Tetragonal TiPtZn from first principles

TiPtZn was built from TiPtAu (P4/nmm; itself a constructed crystal) by replacing Au by Zn.

We optimised the atoms and lattice with plane-wave r2SCAN, keeping the symmetry. For comparison we relaxed it with the hybrid HSE06.

Computing times, on virtual CPUs of a shared AMD EPYC server
Method | k-points | One run
r2SCAN | 11×11×4 | 41 s on 1 CPU
r2SCAN+SOC | 11×11×4 | 75 s on 1 CPU
HISS | 9×9×3 | 79 s on 2 CPUs
HSE06 | 9×9×3 | 77 s on 2 CPUs
PBEsol+DMFT (w2dynamics) | 14×14×6 | not given
One run is the wall time to compute the 6-atom cell from scratch, at fixed geometry with those k-points, plus any analysis of its bands, orbitals and charges, which differs between methods. DMFT's k-points and times are for primitive cells, which can have fewer atoms, and one run covers its bands and all the iterations of its loop.

The plasma energy is the unscreened one, from the bands' slopes on the Fermi surface, which was sampled on a fine grid of its own, and not on the k-mesh. It is not the plasmon's energy, which is shifted by transitions between bands. Among metals that have been measured, Drude fits to optical data mostly come within 10% of such values for simple and noble metals. They are up to about 40% lower for transition metals and their compounds, and lower still for strongly correlated ones. The mean over directions is a root mean square. Spin-orbit coupling can matter with Pt: in tests on metals with 5d elements, it lowered the plasma energy by 5% typically and 17% at most. The product ρλ of resistivity and mean free path follows from the Fermi surface alone, which was sampled on a fine grid of its own, and not on the k-mesh. It assumes one mean free path λ for all electrons, and gives neither ρ nor λ by itself. The smaller it is, the less resistivity a thin film's or wire's surfaces add. As a guide to real films it is rough: among metals that have been measured, fits to resistivity against thickness match it for some, and are larger for most, at times tenfold. The mean over directions is a harmonic one. Spin-orbit coupling can matter with Pt: in tests on W and Pt, it raised ρλ by 10 to 25%. HSE06 tends to make a metal's bands too wide and its moments too large, so a GGA is often nearer to measurement.

The crystal is tetragonal (P4/nmm). Its primitive cell in JSON:
{"lattice_angstrom": [[3.358, 0.0, 0.0], [0.0, 3.358, 0.0], [0.0, 0.0, 8.3321]], "species": ["Ti", "Ti", "Pt", "Pt", "Zn", "Zn"], "fractional": [[0.5, 0.0, 0.2293], [0.0, 0.5, 0.7707], [0.5, 0.0, 0.8967], [0.0, 0.5, 0.1033], [0.5, 0.0, 0.5697], [0.0, 0.5, 0.4303]]}

At 0 K, PBEsol in a DFT program finds an imaginary vibration in a supercell of 192 atoms, which may only come from too few k-points, though HSE06 finds no imaginary vibration at the zone centre.

Property | r2SCAN | HSE06
Formation energy (eV/atom) | −0.592 | −0.619
Volume per atom (Å³) | 15.66 | 15.78
Drude plasma energy (mean over directions), in eV | 3.32 | n/a
Resistivity times mean free path, ρλ (mean over directions), in 10⁻¹⁶ Ω m² | 17.1 | n/a

It has no band gap in r2SCAN, and the states at the Fermi level are mainly Ti d. It has none in HISS or HSE06 either. Dynamical mean-field theory (PBEsol+DMFT in w2dynamics; U = 3.7 eV and J = 0.57 eV on Ti d) describes the paramagnet at 600 K. Such results depend on U and J. The paramagnet is a Fermi liquid. It has a mass enhancement of 1.2 and no large unscreened d moment.